Crystal record: BeCuAgSnTe4 (I-4)

This crystal was derived from BeCu2SnS4 (I-42m; itself a constructed crystal) by replacing S by Te, then replacing 50% of the Cu by Ag in an ordered pattern.

Structure relaxed by r2SCAN in our DFT code. Also run on that structure: LAK (VASP). Relaxed separately: PBEsol (our DFT code) and the machine-learned potential PET-OMat-S.

Computing times, on virtual CPUs of a shared AMD EPYC server
Method | k-points | One run
r2SCAN (our DFT code) | 8×8×8 | 3.8 min on 1 CPU
PBEsol (our DFT code) | 8×8×8 | 2 min on 1 CPU
LAK (VASP) | 8×8×8 | not given
MS1 (VASP) | 8×8×8 | not given
HSE06 (our DFT code) | 7×7×7 | 2.8 min on 12 CPUs
PET-OMat-S | n/a | under 1 s on 1 CPU
One run is the wall time to compute the 8-atom cell from scratch, at fixed geometry with those k-points, plus any analysis of its bands, orbitals and charges, which differs between methods.

The density of states is a broadened average over interpolated bands, and can be 20% or more from the value at the Fermi level itself.

data_BeCuAgSnTe4
_symmetry_space_group_name_H-M 'I-4'
_symmetry_Int_Tables_number 82
_cell_length_a 6.074
_cell_length_b 6.074
_cell_length_c 12.414
_cell_angle_alpha 90
_cell_angle_beta 90
_cell_angle_gamma 90
loop_
_atom_site_label
_atom_site_fract_x
_atom_site_fract_y
_atom_site_fract_z
Be1 0 0 0
Te1 0.2612 0.2878 0.375
Ag1 0.5 0 0.25
Cu1 0 0.5 0.25
Sn1 0 0 0.5

At 0 K, r2SCAN finds no imaginary vibration at the zone centre. Its r2SCAN energy of mixing from BeCu2SnTe4 and BeAg2SnTe4 in the I-42m structure is +3 meV/atom.

Property | r2SCAN | PBEsol | PET-OMat-S | LAK
Formation energy (eV/atom) | −0.217 | −0.128 | −0.187 | n/a
Volume per atom (Å³) | 28.63 | 27.80 | 29.20 | n/a
Bulk modulus (GPa) | n/a | 52 | 45 | n/a
Density of states within 0.4 eV of E_F (states/eV per atom) | 0.19 | 0.25 | n/a | 0.14
Shear modulus (GPa) | n/a | 20 | 16 | n/a
Debye temperature from elasticity (K) | n/a | 199 | 183 | n/a

It has no band gap in r2SCAN.